Relaxed structures from a DFT study of 1,2,4-triazole adsorbed on α-cristobalite SiO2(101) with 4.9 single silanols per nm²

They can include metastable forms and reference structures, such as a clean host or a free molecule. Learned potentials proposed many of the starting structures, and made any amorphous part.

A slab (C2H19N3O64Si32), relaxed in r2SCAN+rVV10 with the first 40 atoms held:
120
Lattice="12.8567 0 0 -2.0524 12.6918 0 0 0 29" pbc="T T F"
H 7.08 2.814 5
H 3.353 5.987 5
H -0.375 9.16 5
H 8.755 12.333 5
H 1.73 0.184 5.474
H 10.859 3.357 5.474
H 7.132 6.53 5.474
H 3.405 9.703 5.474
O 5.86 1.102 6.332
O 2.133 4.275 6.332
O 11.262 7.448 6.332
O 7.535 10.621 6.332
Si 6.589 2.542 6.355
Si 2.862 5.715 6.355
Si -0.866 8.888 6.355
Si 8.264 12.061 6.355
Si 2.254 0.294 6.843
O 9.267 0.518 6.773
Si 11.383 3.467 6.843
O 5.539 3.691 6.773
Si 7.656 6.64 6.843
O 1.812 6.864 6.773
Si 3.929 9.813 6.843
O 10.941 10.037 6.773
O 0 2.816 6.898
O 9.129 5.989 6.898
O 5.402 9.162 6.898
O 1.675 12.335 6.898
Si 5.232 0.017 7.345
O 2.383 1.84 7.29
Si 1.505 3.19 7.345
O 11.512 5.013 7.29
Si 10.634 6.363 7.345
O 7.785 8.186 7.29
Si 6.907 9.536 7.345
O 4.058 11.358 7.29
O 7.806 2.577 7.414
O 4.078 5.75 7.414
O 0.351 8.923 7.414
O 9.48 12.096 7.414
Si 5.377 4.894 7.847
Si 1.65 8.066 7.848
Si 9.101 1.718 7.851
O 10.408 2.669 7.865
O 6.681 5.846 7.865
O 2.954 9.018 7.865
Si 10.781 11.24 7.855
O -0.773 12.194 7.863
O 5.259 0.665 8.823
O 1.55 3.811 8.832
O 10.649 6.972 8.844
O 6.946 10.161 8.828
O 8.864 1.14 9.339
O 5.165 4.323 9.343
O 1.449 7.49 9.342
O 10.605 10.687 9.362
O 1.838 11.621 10.224
Si 4.631 0.366 10.273
O 0.082 2.151 10.251
Si 0.89 3.552 10.276
O 9.233 5.298 10.294
Si 10.017 6.717 10.309
O 5.55 8.466 10.271
Si 6.318 9.892 10.284
O -0.112 4.768 10.612
O 5.278 11.081 10.621
O 3.57 1.526 10.654
O 9.019 7.931 10.676
Si 9.398 1.303 10.857
Si 5.686 4.495 10.863
Si 1.973 7.667 10.861
Si -1.748 10.879 10.892
O 10.871 0.661 10.982
O 7.145 3.838 11.039
O 3.44 7.022 11.042
O -0.269 10.265 11.091
O 9.534 2.86 11.275
O 5.8 6.041 11.313
O 2.101 9.221 11.283
O -1.648 12.438 11.315
O 5.801 0.399 11.385
Si 12.38 1.097 11.356
O 2.057 3.534 11.401
Si 8.673 4.228 11.379
O 11.183 6.682 11.431
Si 4.972 7.433 11.374
O 7.485 9.92 11.397
Si 1.277 10.608 11.365
O 8.384 0.509 11.839
Si 3.391 2.692 11.755
O 4.647 3.703 11.82
Si -0.319 5.873 11.781
O 0.938 6.894 11.834
Si 8.817 9.086 11.804
O 10.09 10.075 11.846
Si 5.056 12.213 11.758
O 12.534 1.728 12.843
O 5.163 8.158 12.816
O 1.46 11.301 12.828
O 8.724 4.843 12.878
H 12.246 2.635 12.997
H 2.37 11.374 13.148
O -0.521 5.126 13.204
H 9.564 5.155 13.227
O 4.698 11.496 13.176
H 2.893 1.176 13.329
O 3.253 2.067 13.26
O 8.649 8.464 13.287
H 5.065 10.615 13.316
H 7.796 8.065 13.479
H 4.73 7.688 13.575
H 0.236 5.166 13.833
H 2.777 3.568 14.413
H 5.007 4.809 14.375
N 2.899 4.571 14.543
C 4.036 5.265 14.48
N 3.772 6.564 14.547
N 1.847 5.413 14.641
C 2.421 6.602 14.642
H 1.849 7.514 14.697

A slab (C2H19N3O64Si32), relaxed in r2SCAN+rVV10 with the first 40 atoms held:
120
Lattice="12.8567 0 0 -2.0524 12.6918 0 0 0 29" pbc="T T F"
H 7.08 2.814 5
H 3.353 5.987 5
H -0.375 9.16 5
H 8.755 12.333 5
H 1.73 0.184 5.474
H 10.859 3.357 5.474
H 7.132 6.53 5.474
H 3.405 9.703 5.474
O 5.86 1.102 6.332
O 2.133 4.275 6.332
O 11.262 7.448 6.332
O 7.535 10.621 6.332
Si 6.589 2.542 6.355
Si 2.862 5.715 6.355
Si -0.866 8.888 6.355
Si 8.264 12.061 6.355
Si 2.254 0.294 6.843
O 9.267 0.518 6.773
Si 11.383 3.467 6.843
O 5.539 3.691 6.773
Si 7.656 6.64 6.843
O 1.812 6.864 6.773
Si 3.929 9.813 6.843
O 10.941 10.037 6.773
O 0 2.816 6.898
O 9.129 5.989 6.898
O 5.402 9.162 6.898
O 1.675 12.335 6.898
Si 5.232 0.017 7.345
O 2.383 1.84 7.29
Si 1.505 3.19 7.345
O 11.512 5.013 7.29
Si 10.634 6.363 7.345
O 7.785 8.186 7.29
Si 6.907 9.536 7.345
O 4.058 11.358 7.29
O 7.806 2.577 7.414
O 4.078 5.75 7.414
O 0.351 8.923 7.414
O 9.48 12.096 7.414
Si 9.103 1.719 7.849
Si 1.647 8.064 7.85
Si 10.779 11.239 7.847
O 10.409 2.67 7.866
Si 5.379 4.894 7.855
O 6.682 5.849 7.862
O 2.953 9.015 7.865
O -0.774 12.192 7.866
O 5.24 0.645 8.832
O 1.549 3.816 8.829
O 10.671 7.005 8.823
O 6.945 10.161 8.833
O 8.887 1.141 9.343
O 1.411 7.487 9.339
O 10.576 10.665 9.344
O 5.207 4.344 9.364
O 9.298 5.283 10.24
Si 4.617 0.387 10.297
O 0.142 2.135 10.271
Si 0.921 3.555 10.287
Si 10.043 6.719 10.275
O 5.501 8.491 10.253
Si 6.302 9.896 10.286
O 1.799 11.65 10.288
O -0.113 4.749 10.623
O 8.997 7.898 10.634
O 5.286 11.095 10.643
O 3.604 1.586 10.671
Si 9.422 1.312 10.859
Si 5.711 4.535 10.894
Si 1.953 7.653 10.854
Si -1.755 10.85 10.861
O 10.894 0.666 11.009
O 3.424 7.008 10.975
O -0.293 10.203 11.048
O 7.19 3.921 11.095
O 9.554 2.866 11.279
O 5.811 6.091 11.324
O 2.094 9.211 11.266
O -1.644 12.4 11.298
O 5.806 0.383 11.391
Si 12.418 1.089 11.356
O 2.082 3.573 11.406
Si 8.737 4.258 11.371
O 11.213 6.755 11.388
Si 4.933 7.444 11.359
O 7.476 9.88 11.404
Si 1.241 10.583 11.377
O 8.407 0.528 11.847
Si 3.418 2.74 11.804
O 4.688 3.73 11.843
Si -0.337 5.88 11.761
O 0.94 6.867 11.843
Si 8.814 9.042 11.761
O 10.061 10.075 11.836
Si 5.072 12.229 11.783
O -0.275 1.792 12.813
O 8.925 4.937 12.84
O 5.075 8.081 12.844
O 1.319 11.202 12.873
H 4.789 8.99 12.99
H 9.837 5.024 13.151
O -0.695 5.165 13.18
O 8.715 8.4 13.249
H 2.184 11.436 13.227
O 4.8 11.497 13.203
O 3.275 2.117 13.289
H -0.304 4.298 13.336
H 8.354 7.51 13.324
H 12.126 1.302 13.535
H 2.482 1.603 13.465
H 5.404 11.722 13.95
H 9.82 11.036 14.083
N 8.985 11.527 14.371
N 11.015 0.185 14.459
H 7.545 9.976 14.554
C 7.768 11.03 14.6
C 9.75 0.435 14.744
N 6.923 12.02 14.846
H 9.379 1.44 14.87

A slab (C2H19N3O64Si32), relaxed in r2SCAN+rVV10 with the first 40 atoms held:
120
Lattice="12.8567 0 0 -2.0524 12.6918 0 0 0 29" pbc="T T F"
H 7.08 2.814 5
H 3.353 5.987 5
H -0.375 9.16 5
H 8.755 12.333 5
H 1.73 0.184 5.474
H 10.859 3.357 5.474
H 7.132 6.53 5.474
H 3.405 9.703 5.474
O 5.86 1.102 6.332
O 2.133 4.275 6.332
O 11.262 7.448 6.332
O 7.535 10.621 6.332
Si 6.589 2.542 6.355
Si 2.862 5.715 6.355
Si -0.866 8.888 6.355
Si 8.264 12.061 6.355
Si 2.254 0.294 6.843
O 9.267 0.518 6.773
Si 11.383 3.467 6.843
O 5.539 3.691 6.773
Si 7.656 6.64 6.843
O 1.812 6.864 6.773
Si 3.929 9.813 6.843
O 10.941 10.037 6.773
O 0 2.816 6.898
O 9.129 5.989 6.898
O 5.402 9.162 6.898
O 1.675 12.335 6.898
Si 5.232 0.017 7.345
O 2.383 1.84 7.29
Si 1.505 3.19 7.345
O 11.512 5.013 7.29
Si 10.634 6.363 7.345
O 7.785 8.186 7.29
Si 6.907 9.536 7.345
O 4.058 11.358 7.29
O 7.806 2.577 7.414
O 4.078 5.75 7.414
O 0.351 8.923 7.414
O 9.48 12.096 7.414
Si 9.106 1.72 7.843
O 10.407 2.677 7.865
Si 5.377 4.89 7.853
O 6.68 5.846 7.864
Si 1.651 8.065 7.852
O 2.954 9.02 7.864
Si 10.781 11.237 7.85
O -0.777 12.197 7.864
O 5.27 0.67 8.816
O 1.509 3.834 8.826
O 10.652 7.001 8.824
O 6.9 10.175 8.831
O 8.929 1.119 9.33
O 5.189 4.298 9.345
O 1.455 7.493 9.348
O 10.604 10.655 9.348
O 1.764 11.692 10.216
Si 4.6 0.416 10.255
O 0.067 2.228 10.309
Si 0.873 3.637 10.292
O 9.187 5.415 10.324
Si 10.01 6.807 10.286
O 5.547 8.513 10.337
Si 6.278 9.954 10.305
O 3.572 1.618 10.582
O -0.122 4.855 10.643
O 9.018 8.039 10.606
O 5.244 11.144 10.664
Si 9.411 1.361 10.851
Si 5.692 4.495 10.874
Si 1.982 7.705 10.867
Si -1.746 10.887 10.869
O 10.873 0.722 11.126
O 7.166 3.867 11.087
O 3.443 7.058 11.054
O -0.28 10.268 11.114
O 9.561 2.93 11.192
O 5.817 6.056 11.249
O 2.116 9.274 11.227
O -1.623 12.464 11.201
O 5.751 0.432 11.386
Si 12.416 1.117 11.364
O 2.06 3.627 11.389
Si 8.701 4.29 11.379
O 11.187 6.837 11.39
Si 4.974 7.428 11.403
O 7.477 10.029 11.393
Si 1.271 10.64 11.352
Si 3.363 2.735 11.739
O 8.349 0.628 11.818
O 4.654 3.704 11.837
Si -0.344 5.99 11.787
Si 8.785 9.155 11.756
Si 5.036 12.297 11.786
O 0.941 6.962 11.853
O 10.061 10.15 11.854
O 1.491 11.326 12.816
O 12.562 1.691 12.894
O 8.983 4.889 12.866
O 5.061 8.003 12.911
O 3.011 1.996 13.148
H 3.309 1.084 13.247
H 0.595 1.94 13.182
O -0.579 5.328 13.248
O 8.45 8.454 13.185
H 2.364 11.205 13.211
O 4.799 11.635 13.239
H 5.922 8.269 13.25
H 8.863 7.608 13.382
H 11.35 5.165 13.45
H 8.993 4.194 13.566
H 11.029 1.997 13.921
H 5.26 12.052 13.998
N 10.115 1.732 14.293
N 9.114 2.623 14.473
H 8.239 12.311 14.461
C 9.677 0.5 14.559
N 8.403 0.539 14.923
C 8.105 1.858 14.85
H 7.131 2.265 15.07

A slab (H16O64Si32), relaxed in r2SCAN+rVV10 with the first 40 atoms held:
112
Lattice="12.8567 0 0 -2.0524 12.6918 0 0 0 25" pbc="T T F"
H 7.08 2.814 5
H 3.353 5.987 5
H -0.375 9.16 5
H 8.755 12.333 5
H 1.73 0.184 5.474
H 10.859 3.357 5.474
H 7.132 6.53 5.474
H 3.405 9.703 5.474
O 5.86 1.102 6.332
O 2.133 4.275 6.332
O 11.262 7.448 6.332
O 7.535 10.621 6.332
Si 6.589 2.542 6.355
Si 2.862 5.715 6.355
Si -0.866 8.888 6.355
Si 8.264 12.061 6.355
Si 2.254 0.294 6.843
O 9.267 0.518 6.773
Si 11.383 3.467 6.843
O 5.539 3.691 6.773
Si 7.656 6.64 6.843
O 1.812 6.864 6.773
Si 3.929 9.813 6.843
O 10.941 10.037 6.773
O 0 2.816 6.898
O 9.129 5.989 6.898
O 5.402 9.162 6.898
O 1.675 12.335 6.898
Si 5.232 0.017 7.345
O 2.383 1.84 7.29
Si 1.505 3.19 7.345
O 11.512 5.013 7.29
Si 10.634 6.363 7.345
O 7.785 8.186 7.29
Si 6.907 9.536 7.345
O 4.058 11.358 7.29
O 7.806 2.577 7.414
O 4.078 5.75 7.414
O 0.351 8.923 7.414
O 9.48 12.096 7.414
Si 5.378 4.893 7.85
Si 1.647 8.065 7.846
Si 9.103 1.719 7.852
O 10.409 2.671 7.865
O 6.681 5.847 7.865
O 2.954 9.015 7.866
Si 10.78 11.238 7.853
O -0.774 12.194 7.863
O 5.245 0.653 8.828
O 1.54 3.82 8.829
O 10.674 6.997 8.828
O 6.95 10.152 8.836
O 1.42 7.475 9.332
O 8.888 1.162 9.353
O 5.181 4.333 9.351
O 10.594 10.669 9.351
O 9.264 5.284 10.223
Si 4.623 0.397 10.295
O 0.112 2.134 10.256
Si 0.906 3.543 10.281
Si 10.027 6.713 10.273
O 5.501 8.505 10.277
Si 6.322 9.903 10.298
O 1.815 11.657 10.282
O -0.134 4.734 10.632
O 8.997 7.897 10.639
O 5.316 11.116 10.64
O 3.597 1.587 10.664
Si 1.964 7.665 10.841
Si 9.418 1.325 10.873
Si 5.692 4.513 10.876
Si -1.753 10.845 10.881
O 10.889 0.686 11.018
O 3.427 7 10.987
O 7.167 3.888 11.056
O -0.278 10.22 11.067
O 2.105 9.218 11.239
O 9.554 2.885 11.3
Si 8.703 4.258 11.349
O 5.812 6.072 11.305
Si 4.942 7.431 11.344
O -1.644 12.402 11.301
O 5.815 0.421 11.385
Si 12.418 1.078 11.362
O 2.065 3.562 11.402
O 11.193 6.703 11.397
O 7.486 9.882 11.417
Si 1.259 10.594 11.377
Si -0.319 5.883 11.748
Si 3.402 2.731 11.803
O 4.664 3.738 11.842
O 0.943 6.886 11.835
Si 8.818 9.033 11.789
O 10.071 10.05 11.83
Si 5.069 12.248 11.772
O 8.397 0.548 11.854
O 8.837 4.973 12.813
O 5.067 8.16 12.798
O -0.226 1.688 12.853
O 1.388 11.206 12.871
H 12.412 2.611 13.016
H 9.707 4.938 13.225
O -0.544 5.117 13.179
H 8.507 7.385 13.243
O 8.672 8.333 13.241
H 2.273 11.4 13.201
O 4.724 11.546 13.197
O 3.268 2.114 13.289
H 5.117 10.683 13.364
H 2.535 1.514 13.453
H 5.076 7.606 13.581
H -0.114 5.483 13.954
